Relaxed point defects in C9Ta4Al4Si2 (P-3m1)

Each is one defect in a periodic cell, named by the atoms that it adds and removes. Nearby atoms may have rearranged, and its site needn't be the most stable one. Unless it was free, the lattice is the bulk crystal's, which may come from another functional.

Cu in place of one Ta atom (Al28C63CuSi14Ta27), relaxed in r2SCAN:
133
Lattice="-8.0044 -2.7728 0 14.4079 -2.7728 0 16.0088 5.5456 23.5832" pbc="T T T"
C -4.799 -2.774 0.012
C -1.601 -2.772 0.012
C 1.594 -2.761 0.003
C 4.806 -2.769 0.012
C 8.001 -2.785 0.003
C 11.222 -2.769 0.003
C 0.002 0.001 0.008
Ta -0.011 -3.775 1.278
Ta 6.402 -3.723 1.332
Ta 9.683 -3.668 1.278
Ta 3.142 -3.645 1.278
Ta -1.574 -0.913 1.332
Ta 1.582 -0.907 1.332
Ta 4.805 -0.923 1.339
C 8.051 -4.601 2.539
C -0.004 -1.896 2.538
C 12.77 -1.818 2.539
C 3.207 -1.853 2.566
C -3.206 -1.847 2.566
C 6.409 -1.842 2.566
C 9.607 -1.848 2.562
Cu -0.001 -0.002 3.477
Ta 4.837 -2.807 3.814
Ta 7.975 -2.791 3.792
Ta 11.239 -2.789 3.792
Ta 1.602 -2.737 3.792
Ta 3.156 -0.01 3.815
Ta 6.419 0.047 3.814
C 9.586 -3.7 5.157
C 6.406 -3.614 5.186
C -1.67 -0.964 5.185
C 1.674 -0.964 5.186
C 4.805 -0.923 5.167
C 8.014 -0.903 5.157
C 11.222 -0.94 5.157
Al 12.873 -1.89 6.043
Al 15.942 -1.881 6.043
Al 0.007 -1.771 6.043
Al 3.234 -1.874 6.114
Al 6.413 -1.807 6.114
Al 9.607 -1.848 6.084
Al 4.766 0.912 6.113
C 9.607 -1.847 8.046
C 12.811 -1.849 8.029
C 16.008 -1.848 8.029
C 8.007 0.928 8.029
C 3.213 -1.854 8.069
C 6.407 -1.836 8.069
C 4.794 0.921 8.069
Si 1.6 -0.922 8.636
Si 8.01 -0.912 8.641
Si 11.216 -0.932 8.641
Si 14.41 -0.926 8.636
Si 17.6 -0.925 8.641
Si 6.408 1.851 8.636
Si 4.804 -0.923 8.661
C 4.804 -0.923 10.524
C 8.01 -0.918 10.509
C 11.21 -0.929 10.509
C 14.41 -0.923 10.505
C 17.605 -0.922 10.509
C 6.406 1.85 10.505
C 9.607 1.85 10.505
Al 4.802 0.93 10.847
Al 11.206 0.921 10.847
Al 14.415 0.925 10.847
Al 9.607 -1.847 10.854
Al 12.812 -1.849 10.856
Al 16.008 -1.849 10.856
Al 8.006 0.929 10.856
Al 8.007 -0.922 12.713
Al 11.209 -0.924 12.713
Al 14.41 -0.921 12.715
Al 17.611 -0.923 12.713
Al 6.404 1.848 12.715
Al 9.609 1.849 12.715
Al 12.809 1.85 12.704
C 12.81 -1.848 13.076
C 16.01 -1.848 13.076
C 4.803 0.925 13.077
C 8.006 0.927 13.076
C 11.209 0.924 13.077
C 14.41 0.927 13.077
C 17.612 0.925 13.077
Si 16.011 -1.847 14.936
Si 4.804 0.925 14.935
Si 8.006 0.925 14.936
Si 11.209 0.925 14.935
Si 14.41 0.926 14.935
Si 17.612 0.925 14.936
Si 20.813 0.925 14.936
C 14.41 -0.923 15.54
C 17.611 -0.923 15.541
C 6.406 1.85 15.54
C 9.607 1.85 15.54
C 12.809 1.85 15.54
C 19.213 1.849 15.541
C 16.011 1.85 15.541
Al 17.612 -0.927 17.499
Al 9.606 1.848 17.498
Al 12.809 1.85 17.496
Al 22.416 1.85 17.498
Al 6.405 1.851 17.498
Al 16.008 1.851 17.499
Al 19.215 1.851 17.499
C 8.007 0.925 18.431
C 11.207 0.926 18.427
C 14.409 0.924 18.427
C 17.612 0.925 18.427
C 20.813 0.925 18.431
C 24.015 0.926 18.431
C 12.81 3.698 18.427
Ta 16.022 0.007 19.822
Ta 19.201 0.007 19.822
Ta 8.006 2.774 19.816
Ta 11.207 2.759 19.821
Ta 14.398 2.782 19.821
Ta 17.612 2.761 19.822
Ta 20.827 2.78 19.821
C 12.809 1.85 21.043
C 22.409 1.841 21.044
C 25.614 1.844 21.038
C 9.603 1.858 21.044
C 16.007 1.854 21.038
C 19.218 1.851 21.038
C 14.42 4.622 21.044
Ta 17.612 0.925 22.278
Ta 20.791 0.913 22.29
Ta 24.016 0.951 22.289
Ta 12.813 3.688 22.269
Ta 16.032 3.685 22.29
Ta 19.219 3.707 22.269
Ta 22.403 3.699 22.269

Cu in place of one Al atom (Al27C63CuSi14Ta28), relaxed in r2SCAN:
133
Lattice="-8.0044 -2.7728 0 14.4079 -2.7728 0 16.0088 5.5456 23.5832" pbc="T T T"
C 6.407 -5.543 0.006
C -4.806 -2.771 0.006
C -1.601 -2.773 0.009
C 1.596 -2.773 0.003
C 4.805 -2.768 0.003
C 8.005 -2.777 0.006
C 11.209 -2.777 0.003
Ta -0.001 -3.712 1.3
Ta 3.202 -3.697 1.281
Ta 6.394 -3.698 1.328
Ta 9.609 -3.688 1.328
Ta -1.587 -0.918 1.3
Ta 1.606 -0.932 1.328
Ta 4.79 -0.916 1.3
C 12.813 -1.855 2.549
C 3.205 -1.84 2.549
C 9.597 -1.85 2.549
C 8.004 -4.621 2.563
C -3.2 -1.853 2.552
C -0.004 -1.848 2.552
C 6.406 -1.845 2.552
Ta 1.602 -2.802 3.76
Ta 4.777 -2.76 3.76
Ta 8.003 -2.821 3.838
Ta 11.23 -2.757 3.76
Ta 14.45 -2.75 3.838
Ta 3.161 0.025 3.838
Ta 6.404 0 3.769
C 6.351 -3.665 5.109
C 9.659 -3.667 5.109
C 1.6 -0.986 5.109
C -1.591 -0.924 5.162
C 4.797 -0.916 5.162
C 8 -0.933 5.162
C 11.206 -0.924 5.155
Cu 16.009 -1.849 6.037
Al 6.405 -1.867 6.095
Al 9.6 -1.87 6.093
Al 0.015 -1.838 6.095
Al 3.186 -1.833 6.093
Al 12.829 -1.842 6.093
Al 4.786 0.932 6.095
C 3.201 -1.851 8.05
C 9.608 -1.848 8.05
C 12.806 -1.846 8.05
C 6.401 -1.849 8.051
C 16.009 -1.849 8.072
C 4.804 0.926 8.051
C 8.006 0.923 8.051
Si 1.601 -0.905 8.634
Si 4.802 -0.925 8.642
Si 8.005 -0.925 8.642
Si 11.206 -0.924 8.644
Si 14.425 -0.934 8.634
Si 17.593 -0.934 8.634
Si 6.404 1.849 8.642
C 4.802 -0.923 10.507
C 8.004 -0.926 10.507
C 11.206 -0.924 10.509
C 14.403 -0.922 10.512
C 17.614 -0.921 10.512
C 6.405 1.849 10.507
C 9.606 1.843 10.512
Al 16.009 -1.849 10.818
Al 9.606 -1.848 10.852
Al 12.806 -1.849 10.852
Al 4.804 0.925 10.85
Al 8.005 0.923 10.85
Al 11.207 0.924 10.852
Al 14.406 0.925 10.85
Al 8.004 -0.925 12.714
Al 11.206 -0.924 12.714
Al 14.412 -0.926 12.7
Al 17.606 -0.927 12.7
Al 6.404 1.849 12.714
Al 12.807 1.849 12.714
Al 9.605 1.853 12.7
C 12.809 -1.848 13.075
C 16.009 -1.849 13.081
C 4.802 0.925 13.075
C 8.006 0.925 13.075
C 11.205 0.925 13.075
C 14.408 0.923 13.075
C 17.61 0.923 13.075
Si 16.009 -1.849 14.935
Si 4.802 0.925 14.934
Si 8.006 0.925 14.934
Si 11.205 0.925 14.934
Si 14.408 0.923 14.934
Si 17.61 0.923 14.934
Si 20.813 0.925 14.934
C 14.408 -0.924 15.541
C 17.61 -0.924 15.541
C 6.404 1.849 15.539
C 9.605 1.848 15.541
C 12.807 1.849 15.539
C 16.009 1.848 15.539
C 19.211 1.849 15.539
Al 17.61 -0.923 17.497
Al 6.403 1.848 17.496
Al 9.606 1.848 17.497
Al 12.808 1.849 17.496
Al 16.009 1.849 17.496
Al 19.211 1.849 17.497
Al 22.412 1.848 17.497
C 8.004 0.924 18.428
C 11.206 0.924 18.429
C 14.408 0.924 18.428
C 17.61 0.924 18.429
C 20.811 0.925 18.429
C 24.013 0.924 18.431
C 12.807 3.697 18.428
Ta 16.009 0.003 19.816
Ta 19.21 -0.006 19.82
Ta 8.002 2.771 19.816
Ta 11.209 2.771 19.816
Ta 14.408 2.773 19.824
Ta 17.605 2.776 19.82
Ta 20.817 2.775 19.82
C 9.606 1.849 21.042
C 12.803 1.85 21.041
C 16.01 1.844 21.041
C 19.211 1.849 21.035
C 22.413 1.847 21.042
C 25.613 1.849 21.042
C 14.411 4.625 21.041
Ta 17.61 0.925 22.272
Ta 20.811 0.924 22.272
Ta 24.013 0.924 22.274
Ta 12.81 3.697 22.273
Ta 16.007 3.694 22.273
Ta 19.211 3.697 22.272
Ta 22.411 3.7 22.273

Cu in place of one Si atom (Al28C63CuSi13Ta28, net moment 2.8 μB), relaxed in r2SCAN:
133
Lattice="-8.0044 -2.7728 0 14.4079 -2.7728 0 16.0088 5.5456 23.5832" pbc="T T T"
C -4.803 -2.773 0.001
C -1.601 -2.773 0.001
C 1.601 -2.773 0
C 4.803 -2.773 0.001
C 8.004 -2.773 0.001
C 11.206 -2.773 0.001
C 0 0 0.001
Ta 0 -3.696 1.315
Ta 3.201 -3.698 1.315
Ta 6.404 -3.697 1.317
Ta 9.605 -3.697 1.315
Ta -1.6 -0.924 1.315
Ta 1.602 -0.925 1.315
Ta 4.802 -0.925 1.315
C 8.004 -4.621 2.546
C -3.202 -1.849 2.544
C 0 -1.848 2.544
C 3.202 -1.849 2.544
C 6.403 -1.849 2.546
C 9.605 -1.849 2.544
C 12.808 -1.848 2.546
Ta 1.601 -2.773 3.766
Ta 4.799 -2.771 3.768
Ta 8.008 -2.77 3.768
Ta 11.209 -2.773 3.767
Ta 0.001 -0.004 3.768
Ta 3.2 0.003 3.767
Ta 6.402 -0.003 3.767
C 9.608 -3.695 5.154
C -1.601 -0.927 5.154
C 1.6 -0.926 5.153
C 4.8 -0.923 5.154
C 8.006 -0.924 5.153
C 11.205 -0.923 5.153
C 14.408 -0.924 5.166
Al -0.002 -1.852 6.09
Al 3.2 -1.846 6.09
Al 6.403 -1.848 6.092
Al 9.609 -1.848 6.09
Al 12.807 -1.849 6.092
Al 16.009 -1.848 6.092
Al 4.803 0.924 6.095
C 3.211 -1.873 8.048
C 12.673 -1.931 8.026
C 16.147 -1.924 8.026
C 9.579 -1.844 8.048
C 6.399 -1.691 8.026
C 8.021 0.945 8.048
C 4.803 0.924 8.053
Cu 14.408 -0.924 8.585
Si 1.621 -0.937 8.652
Si 4.787 -0.916 8.653
Si 8.005 -0.901 8.652
Si 11.185 -0.935 8.652
Si 17.625 -0.915 8.653
Si 6.404 1.831 8.653
C 4.792 -0.921 10.514
C 8.009 -0.915 10.513
C 11.196 -0.925 10.513
C 14.408 -0.924 10.55
C 17.618 -0.917 10.514
C 6.406 1.838 10.514
C 9.611 1.84 10.513
Al 12.798 -1.855 10.805
Al 16.019 -1.853 10.805
Al 14.407 0.935 10.805
Al 9.6 -1.848 10.876
Al 4.803 0.924 10.875
Al 8.008 0.929 10.876
Al 11.208 0.919 10.876
Al 7.998 -0.926 12.719
Al 11.21 -0.929 12.719
Al 14.408 -0.924 12.723
Al 17.605 -0.926 12.718
Al 12.811 1.845 12.718
Al 6.404 1.854 12.718
Al 9.607 1.854 12.719
C 12.806 -1.849 13.084
C 16.01 -1.849 13.084
C 4.803 0.924 13.074
C 8.006 0.926 13.075
C 11.207 0.923 13.075
C 14.408 0.925 13.084
C 17.608 0.925 13.075
Si 16.008 -1.848 14.942
Si 4.803 0.924 14.934
Si 8.005 0.925 14.935
Si 11.206 0.924 14.935
Si 14.408 0.923 14.942
Si 17.609 0.924 14.935
Si 20.813 0.925 14.942
C 14.408 -0.924 15.547
C 17.611 -0.923 15.54
C 6.404 1.847 15.54
C 9.605 1.848 15.54
C 12.806 1.849 15.54
C 16.01 1.849 15.54
C 19.21 1.849 15.54
Al 17.61 -0.924 17.497
Al 6.404 1.848 17.497
Al 9.606 1.848 17.497
Al 12.806 1.849 17.497
Al 16.009 1.849 17.497
Al 19.21 1.849 17.497
Al 22.412 1.849 17.502
C 8.005 0.924 18.427
C 11.206 0.924 18.427
C 14.408 0.925 18.427
C 17.61 0.924 18.427
C 20.811 0.924 18.427
C 24.014 0.924 18.427
C 12.807 3.697 18.426
Ta 16.009 0 19.819
Ta 19.211 0 19.819
Ta 8.004 2.772 19.819
Ta 11.206 2.773 19.819
Ta 14.408 2.773 19.819
Ta 17.61 2.773 19.819
Ta 20.811 2.773 19.819
C 9.605 1.849 21.04
C 12.807 1.848 21.04
C 16.009 1.849 21.04
C 19.211 1.848 21.04
C 22.412 1.849 21.04
C 25.614 1.849 21.04
C 14.408 4.621 21.04
Ta 17.61 0.924 22.269
Ta 20.811 0.925 22.268
Ta 24.013 0.924 22.268
Ta 12.807 3.697 22.268
Ta 16.009 3.697 22.269
Ta 19.211 3.697 22.269
Ta 22.413 3.697 22.268

Cu in place of one C atom (Al28C62CuSi14Ta28), relaxed in r2SCAN:
133
Lattice="-8.0044 -2.7728 0 14.4079 -2.7728 0 16.0088 5.5456 23.5832" pbc="T T T"
Cu -8.002 -2.772 0.001
C -4.789 -2.765 0.004
C -1.598 -2.786 0.004
C 4.793 -2.766 0.004
C 8.006 -2.759 -0.002
Ta 0.029 -3.688 1.325
Ta 3.197 -3.724 1.325
Ta 9.587 -3.678 1.324
Ta 4.804 -0.924 1.29
Ta 6.412 -3.565 1.391
Ta -1.716 -0.984 1.392
Ta 1.713 -0.995 1.391
C 8.008 -4.627 2.555
C -3.23 -1.87 2.585
C 3.238 -1.863 2.585
C -0.005 -1.847 2.555
C 6.402 -1.811 2.585
C 9.607 -1.848 2.558
C 12.814 -1.843 2.555
Ta 1.583 -2.786 3.791
Ta 4.782 -2.788 3.805
Ta 8.028 -2.782 3.791
Ta 11.206 -2.748 3.791
Ta 0.001 0 3.765
Ta 3.201 0.028 3.805
Ta 6.43 -0.011 3.805
C 9.606 -3.698 5.185
C -1.595 -0.923 5.175
C 1.601 -0.92 5.175
C 4.805 -0.923 5.182
C 8.006 -0.921 5.185
C 11.211 -0.924 5.185
C 14.409 -0.927 5.175
Al 6.403 -1.852 6.103
Al 12.816 -1.855 6.105
Al 16.001 -1.85 6.105
Al 0.005 -1.838 6.105
Al 3.201 -1.843 6.103
Al 9.607 -1.848 6.108
Al 4.81 0.926 6.103
C 3.203 -1.847 8.058
C 6.405 -1.848 8.058
C 9.607 -1.847 8.061
C 12.809 -1.847 8.059
C 16.01 -1.848 8.059
C 4.805 0.926 8.058
C 8.006 0.926 8.059
Si 1.603 -0.923 8.659
Si 4.804 -0.923 8.657
Si 8.006 -0.923 8.658
Si 11.208 -0.922 8.658
Si 14.41 -0.923 8.659
Si 17.612 -0.923 8.658
Si 6.405 1.85 8.659
C 4.804 -0.923 10.514
C 8.006 -0.922 10.515
C 11.208 -0.922 10.515
C 14.41 -0.922 10.516
C 17.611 -0.923 10.515
C 6.405 1.851 10.516
C 9.607 1.85 10.516
Al 9.607 -1.847 10.864
Al 12.809 -1.847 10.867
Al 16.01 -1.847 10.867
Al 4.804 0.926 10.867
Al 8.006 0.926 10.867
Al 11.208 0.926 10.867
Al 14.409 0.926 10.867
Al 8.006 -0.923 12.718
Al 11.207 -0.923 12.718
Al 14.41 -0.922 12.718
Al 17.611 -0.922 12.718
Al 6.405 1.851 12.718
Al 9.607 1.85 12.718
Al 12.809 1.85 12.721
C 12.809 -1.846 13.069
C 16.01 -1.847 13.069
C 4.804 0.926 13.07
C 8.006 0.926 13.069
C 11.207 0.926 13.07
C 14.41 0.926 13.07
C 17.611 0.926 13.07
Si 16.011 -1.847 14.925
Si 4.804 0.926 14.927
Si 8.006 0.926 14.925
Si 11.208 0.925 14.927
Si 14.41 0.926 14.927
Si 17.611 0.926 14.927
Si 20.813 0.926 14.925
C 14.41 -0.923 15.526
C 17.611 -0.923 15.526
C 9.607 1.85 15.526
C 19.213 1.85 15.526
C 6.406 1.851 15.526
C 12.809 1.85 15.524
C 16.011 1.851 15.526
Al 17.607 -0.924 17.481
Al 12.809 1.849 17.476
Al 19.216 1.845 17.481
Al 22.412 1.84 17.48
Al 6.415 1.852 17.48
Al 9.6 1.857 17.48
Al 16.014 1.854 17.481
C 8.008 0.929 18.409
C 11.206 0.926 18.4
C 14.411 0.923 18.4
C 17.612 0.925 18.403
C 20.816 0.922 18.41
C 24.012 0.925 18.41
C 12.811 3.7 18.4
Ta 15.986 0.012 19.78
Ta 19.215 -0.027 19.78
Ta 11.21 2.75 19.793
Ta 8.006 2.773 19.82
Ta 14.388 2.783 19.793
Ta 17.634 2.789 19.779
Ta 20.833 2.787 19.793
C 9.603 1.844 21.03
C 12.809 1.849 21.027
C 16.014 1.812 20.999
C 22.421 1.847 21.03
C 19.179 1.865 20.999
C 25.647 1.871 20.999
C 14.408 4.628 21.03
Ta 20.703 0.996 22.193
Ta 24.132 0.985 22.193
Ta 16.004 3.566 22.193
Ta 17.611 0.925 22.294
Ta 12.83 3.679 22.26
Ta 19.218 3.725 22.26
Ta 22.388 3.689 22.26
C 17.623 2.767 23.581
C 27.206 2.766 23.581
